Relaxed point defects in BaMgO2 (P3121)

Each is one defect in a periodic cell, named by the atoms that it adds and removes. Nearby atoms may have rearranged, and its site needn't be the most stable one. Unless it was free, the lattice is the bulk crystal's, which may come from another functional.

One interstitial Co atom (Ba18CoMg18O36, charge +3, atomic moments summing to 3.8 μB), relaxed in r2SCAN:
73
Lattice="8.852 5.1107 0 0 10.2214 0 0 0 13.5059" pbc="T T T"
O 7.379 5.721 0.105
O 0.766 6.002 0.179
O 3.883 10.91 0.23
Mg 7.611 7.425 1.104
Mg 1.626 7.401 1.176
Mg 4.636 12.414 1.165
O 0.644 1.92 1.492
O 3.42 7.445 1.902
O 6.322 12.417 2.097
Ba 5.063 5.092 2.336
Ba 7.847 10.285 2.294
Ba 2.247 10.118 2.411
O 3.391 3 2.46
O 6.416 7.891 2.5
O 0.465 8.018 2.582
Mg 1.68 2.851 3.299
Mg 4.674 8 3.382
Mg 7.593 13.156 3.441
O 0.67 4.271 4.1
O 6.644 4.367 4.315
O 3.897 9.507 4.307
Ba 1.919 6.765 4.522
O 1.651 1.397 4.625
Ba 7.804 6.79 4.595
Ba 4.901 12.019 4.582
O 4.586 6.54 4.699
O 7.559 11.679 4.766
Mg 8.399 10.139 5.581
Mg 2.528 10.161 5.609
Mg 5.391 5.072 5.681
O 1.682 8.648 6.467
O 7.605 8.636 6.492
O 4.51 3.597 6.585
Ba 1.87 3.232 6.749
Ba 4.873 8.433 6.75
Ba 7.82 13.538 6.75
O 0.869 5.701 6.914
O 6.658 5.776 7.032
O 3.685 10.9 7.007
Mg 1.708 7.199 7.819
Mg 7.546 7.265 7.891
Mg 4.591 12.338 7.919
O 6.345 12.379 8.734
O 3.381 7.232 8.801
O 0.395 2.122 8.874
Ba 1.987 10.146 8.905
Ba 7.967 10.245 8.919
Ba 4.909 5.035 8.977
O 0.469 7.93 9.185
O 6.294 8.121 9.193
O 3.374 2.709 9.4
Mg 4.601 8.042 10.118
Mg 7.606 13.148 10.059
Mg 1.638 2.877 10.198
O 6.723 4.406 10.919
O 0.915 4.431 11.042
O 3.637 9.496 11.001
Ba 7.65 7.001 11.088
Ba 1.889 6.927 11.165
Ba 4.996 11.934 11.207
O 7.602 11.676 11.402
O 4.748 6.678 11.597
O 1.352 1.51 12.01
Mg 5.605 5.103 12.323
Mg 8.443 10.215 12.335
Mg 2.636 10.296 12.398
O 4.823 3.66 13.321
O 7.518 8.81 13.27
O 1.277 9.243 13.397
Co 0.426 0.725 13.502
Ba 2.143 3.704 13.503
Ba 4.932 8.53 13.503
Ba 7.657 13.252 13.501

One interstitial Co atom (Ba18CoMg18O36, charge +1, atomic moments summing to 2 μB), loosely relaxed in r2SCAN:
73
Lattice="8.852 5.1107 0 0 10.2214 0 0 0 13.5059" pbc="T T T"
O 6.608 5.864 0.218
O 3.973 10.775 0.249
O 0.633 5.926 0.337
Mg 7.49 7.355 1.059
Mg 4.69 12.366 1.078
Mg 1.641 7.321 1.197
O 0.527 2.109 1.687
O 3.395 7.19 2.044
O 6.378 12.528 2.03
Ba 7.76 10.253 2.243
Ba 5.141 5.071 2.317
Ba 2.217 10.142 2.286
O 3.414 2.971 2.382
O 6.403 7.922 2.57
O 0.506 8.12 2.585
Mg 1.678 2.902 3.238
Mg 4.657 7.969 3.409
Mg 7.626 13.165 3.426
O 0.713 4.323 4.127
O 3.864 9.526 4.248
O 6.705 4.386 4.341
Ba 1.937 6.773 4.489
Ba 4.864 12.046 4.51
O 1.692 1.467 4.609
Ba 7.843 6.832 4.56
O 4.617 6.587 4.803
O 7.535 11.687 4.755
Mg 2.521 10.191 5.562
Mg 8.408 10.166 5.58
Mg 5.443 5.098 5.703
O 1.655 8.693 6.423
O 7.627 8.655 6.513
O 4.549 3.598 6.552
Ba 1.889 3.265 6.745
Ba 4.9 8.477 6.745
Ba 7.822 13.539 6.746
O 0.847 5.735 6.94
O 3.685 10.929 6.98
O 6.706 5.775 7.068
Mg 1.697 7.261 7.789
Mg 7.568 7.276 7.928
Mg 4.602 12.361 7.913
O 3.4 7.29 8.688
O 6.357 12.368 8.737
O 0.427 2.197 8.883
Ba 1.996 10.206 8.934
Ba 4.902 5.064 9.002
Ba 8.004 10.236 8.98
O 0.451 7.998 9.153
O 6.323 8.107 9.244
O 3.392 2.777 9.368
Mg 4.579 8.014 10.083
Mg 7.592 13.185 10.065
Mg 1.678 2.9 10.254
O 6.782 4.495 10.908
O 3.664 9.503 10.921
O 0.87 4.437 11.111
Ba 1.821 6.984 11.175
Ba 7.673 6.986 11.205
Ba 5.001 11.843 11.25
O 4.531 6.532 11.447
O 7.662 11.785 11.461
O 1.567 1.508 11.806
Mg 5.524 5.081 12.297
Mg 2.629 10.159 12.432
Mg 8.369 10.245 12.414
O 4.821 3.509 13.156
O 7.351 8.827 13.241
O 1.779 8.651 13.274
Co 0.951 1.643 13.499
Ba 2.359 4.083 13.501
Ba 4.782 8.278 13.498
Ba 7.871 13.627 13.499

One interstitial Co atom (Ba18CoMg18O36, charge -1), relaxed in r2SCAN:
73
Lattice="8.852 5.1107 0 0 10.2214 0 0 0 13.5059" pbc="T T T"
Ba 1.924 3.338 0.001
Co 8.809 15.261 0.006
O 6.914 5.734 0.137
O 0.746 5.876 0.189
O 3.709 10.94 0.319
Mg 7.73 7.262 1.066
Mg 1.656 7.322 1.152
Mg 4.59 12.395 1.21
O 3.446 7.297 1.916
O 0.465 2.529 2.127
Ba 5.123 5.14 2.204
O 6.287 12.31 2.153
Ba 8.035 10.158 2.306
Ba 1.857 10.288 2.267
O 6.375 7.958 2.417
O 3.453 3.029 2.563
O 0.497 7.814 2.636
Mg 4.643 8.049 3.318
Mg 7.601 13.108 3.422
Mg 1.757 3.037 3.461
O 6.795 4.449 4.238
O 3.762 9.499 4.259
O 0.867 4.487 4.369
Ba 7.839 6.932 4.478
Ba 4.881 11.959 4.497
Ba 1.994 6.877 4.552
O 4.683 6.633 4.713
O 1.682 1.533 4.773
O 7.527 11.73 4.851
Mg 5.505 5.115 5.583
Mg 2.522 10.225 5.627
Mg 8.425 10.259 5.699
O 4.619 3.621 6.425
O 1.68 8.725 6.516
O 7.558 8.719 6.494
Ba 1.944 3.375 6.751
Ba 4.882 8.458 6.752
Ba 7.852 13.604 6.752
O 6.713 5.818 6.994
O 3.77 10.907 7.011
O 0.821 5.815 7.08
Mg 4.671 12.427 7.806
Mg 1.677 7.325 7.924
Mg 7.592 7.297 7.879
O 6.396 12.387 8.649
O 0.485 2.224 8.732
O 3.405 7.37 8.789
Ba 4.96 5.165 8.958
Ba 7.912 10.202 9.008
Ba 2.083 10.254 9.03
O 3.451 2.994 9.138
O 6.344 8.008 9.248
O 0.457 8.106 9.272
Mg 1.748 3.04 10.044
Mg 7.549 13.134 10.08
Mg 4.646 8.046 10.186
O 6.52 4.333 10.876
O 0.897 4.506 10.944
O 3.702 9.499 11.091
Ba 7.974 6.758 11.241
Ba 4.777 12.032 11.201
Ba 1.896 7.006 11.302
O 7.513 11.596 11.347
O 1.949 1.664 11.377
O 4.595 6.63 11.584
Mg 8.438 10.173 12.296
Mg 5.506 5.094 12.354
Mg 2.421 10.327 12.44
O 7.617 8.683 13.185
O 4.708 3.583 13.314
O 1.503 8.858 13.368
Ba 4.934 8.541 13.504
Ba 7.555 13.098 13.499

One interstitial Co atom (Ba18CoMg18O36, atomic moments summing to 1.1 μB), loosely relaxed in r2SCAN:
73
Lattice="8.852 5.1107 0 0 10.2214 0 0 0 13.5059" pbc="T T T"
O 6.516 5.883 0.229
O 4.032 10.763 0.244
O 0.657 5.881 0.334
Mg 7.523 7.346 1.023
Mg 4.703 12.365 1.083
Mg 1.663 7.278 1.196
O 0.51 2.102 1.758
O 6.391 12.541 2.026
O 3.394 7.186 2.086
Ba 2.192 10.179 2.237
Ba 7.769 10.249 2.224
Ba 5.11 5.075 2.312
O 3.427 2.943 2.413
O 6.401 7.935 2.545
O 0.503 8.104 2.559
Mg 1.671 2.894 3.25
Mg 4.667 7.99 3.408
Mg 7.631 13.17 3.421
O 0.734 4.348 4.131
O 6.715 4.397 4.335
O 3.884 9.542 4.262
Ba 1.925 6.806 4.484
Ba 7.844 6.851 4.516
Ba 4.847 12.052 4.51
O 1.687 1.48 4.649
O 4.623 6.604 4.813
O 7.531 11.696 4.755
Mg 2.532 10.201 5.568
Mg 8.416 10.177 5.576
Mg 5.453 5.107 5.699
O 1.654 8.703 6.423
O 4.557 3.604 6.546
O 7.619 8.664 6.493
Ba 1.883 3.255 6.744
Ba 4.905 8.493 6.746
Ba 7.819 13.54 6.746
O 0.847 5.746 6.947
O 3.698 10.928 7
O 6.713 5.782 7.069
Mg 1.701 7.275 7.792
Mg 7.572 7.29 7.925
Mg 4.61 12.374 7.917
O 3.412 7.303 8.678
O 6.368 12.368 8.737
O 0.442 2.201 8.843
Ba 4.936 5.067 9.007
Ba 2.016 10.217 8.976
Ba 8.015 10.223 8.981
O 0.455 8.011 9.157
O 6.327 8.132 9.231
O 3.404 2.808 9.362
Mg 4.59 8.034 10.083
Mg 7.595 13.191 10.071
Mg 1.676 2.891 10.242
O 6.771 4.485 10.934
O 3.675 9.507 10.949
O 0.841 4.436 11.078
Ba 1.844 6.96 11.181
Ba 7.724 6.983 11.255
Ba 4.995 11.85 11.267
O 4.531 6.529 11.405
O 7.671 11.803 11.467
O 1.569 1.491 11.735
Mg 5.475 5.076 12.296
Mg 8.363 10.253 12.41
Mg 2.603 10.185 12.469
O 4.772 3.506 13.159
O 7.308 8.872 13.246
O 1.838 8.581 13.262
Co 0.883 1.526 13.5
Ba 2.245 3.882 13.499
Ba 4.769 8.259 13.501
Ba 7.899 13.681 13.5

One interstitial Co atom (Ba18CoMg18O36, charge +2, atomic moments summing to 2.9 μB), relaxed in r2SCAN:
73
Lattice="8.852 5.1107 0 0 10.2214 0 0 0 13.5059" pbc="T T T"
O 7.23 5.75 0.111
O 0.787 5.971 0.187
O 3.877 10.924 0.219
Mg 1.641 7.417 1.142
Mg 7.601 7.395 1.115
Mg 4.644 12.42 1.158
O 0.605 1.949 1.621
O 3.426 7.424 1.919
O 6.337 12.415 2.079
Ba 5.056 5.105 2.304
Ba 7.881 10.279 2.268
Ba 2.23 10.132 2.388
O 3.405 2.985 2.48
O 6.407 7.929 2.511
O 0.471 8.002 2.58
Mg 1.658 2.838 3.278
Mg 4.669 8.007 3.386
Mg 7.595 13.149 3.433
O 0.689 4.283 4.117
O 6.648 4.368 4.303
O 3.882 9.51 4.309
Ba 1.921 6.769 4.51
Ba 7.811 6.795 4.564
Ba 4.886 12.02 4.563
O 1.653 1.411 4.653
O 4.591 6.549 4.711
O 7.555 11.684 4.772
Mg 8.402 10.144 5.581
Mg 2.524 10.165 5.615
Mg 5.401 5.074 5.674
O 1.677 8.649 6.468
O 7.601 8.637 6.483
O 4.524 3.594 6.574
Ba 1.874 3.237 6.749
Ba 4.875 8.434 6.75
Ba 7.824 13.542 6.749
O 0.86 5.71 6.925
O 6.662 5.772 7.033
O 3.688 10.896 7.016
Mg 1.704 7.209 7.826
Mg 7.552 7.263 7.885
Mg 4.594 12.343 7.918
O 6.351 12.379 8.727
O 0.406 2.132 8.846
O 3.387 7.244 8.789
Ba 1.988 10.157 8.936
Ba 7.977 10.235 8.937
Ba 4.91 5.042 8.991
O 0.468 7.936 9.198
O 6.306 8.11 9.191
O 3.374 2.733 9.383
Mg 4.611 8.041 10.114
Mg 7.6 13.146 10.067
Mg 1.639 2.85 10.221
O 6.705 4.404 10.921
O 0.894 4.436 11.021
O 3.675 9.507 10.988
Ba 7.67 6.993 11.113
Ba 1.902 6.927 11.196
Ba 4.97 11.962 11.233
O 7.593 11.69 11.42
O 4.727 6.673 11.582
O 1.397 1.491 11.878
Mg 8.444 10.226 12.342
Mg 5.613 5.124 12.359
Mg 2.616 10.273 12.385
O 4.786 3.663 13.314
O 7.533 8.813 13.281
O 1.377 9.128 13.389
Co 0.416 0.705 13.503
Ba 2.089 3.609 13.504
Ba 4.93 8.528 13.503
Ba 7.69 13.309 13.503

One interstitial Co atom (Ba18CoMg18O36, charge +4, atomic moments summing to 4.7 μB), loosely relaxed in r2SCAN:
73
Lattice="8.852 5.1107 0 0 10.2214 0 0 0 13.5059" pbc="T T T"
O 7.418 5.728 0.07
O 0.772 6.006 0.181
O 3.882 10.921 0.215
Mg 7.612 7.425 1.103
Mg 1.631 7.379 1.202
Mg 4.64 12.417 1.158
O 0.648 1.877 1.471
O 3.427 7.449 1.905
O 6.323 12.422 2.097
Ba 5.054 5.088 2.336
Ba 7.836 10.284 2.291
Ba 2.28 10.116 2.415
O 3.392 2.994 2.454
O 6.423 7.869 2.502
O 0.471 8.022 2.589
Mg 1.703 2.861 3.321
Mg 4.683 7.993 3.385
Mg 7.597 13.158 3.438
O 0.671 4.27 4.1
O 6.64 4.357 4.323
O 3.911 9.5 4.321
Ba 1.921 6.77 4.518
O 1.659 1.401 4.628
Ba 7.808 6.777 4.585
Ba 4.907 12.015 4.578
O 4.578 6.532 4.699
O 7.562 11.682 4.766
Mg 8.394 10.136 5.571
Mg 2.527 10.162 5.606
Mg 5.383 5.07 5.676
O 1.697 8.644 6.476
O 7.623 8.627 6.492
O 4.525 3.588 6.592
Ba 1.871 3.23 6.75
Ba 7.82 13.532 6.749
Ba 4.866 8.42 6.75
O 0.854 5.707 6.908
O 6.647 5.786 7.024
O 3.668 10.909 7.008
Mg 1.709 7.191 7.823
Mg 7.547 7.265 7.893
Mg 4.589 12.332 7.928
O 6.345 12.385 8.733
O 3.377 7.226 8.801
O 0.394 2.132 8.871
Ba 1.973 10.144 8.914
Ba 7.96 10.252 8.922
Ba 4.91 5.044 8.982
O 0.463 7.921 9.177
O 6.282 8.13 9.179
O 3.372 2.711 9.401
Mg 4.591 8.046 10.115
Mg 7.606 13.153 10.062
Mg 1.635 2.9 10.179
O 6.722 4.413 10.912
O 0.907 4.429 11.047
O 3.615 9.492 10.996
Ba 7.632 7.027 11.086
Ba 1.888 6.918 11.165
Ba 4.999 11.924 11.21
O 7.605 11.68 11.403
O 4.749 6.687 11.595
O 1.315 1.491 12.028
Mg 5.585 5.096 12.299
Mg 8.442 10.221 12.342
Mg 2.638 10.297 12.397
O 4.824 3.666 13.319
O 7.527 8.814 13.285
O 1.266 9.278 13.429
Co 0.431 0.727 13.503
Ba 2.145 3.707 13.504
Ba 4.935 8.536 13.503
Ba 7.66 13.256 13.503
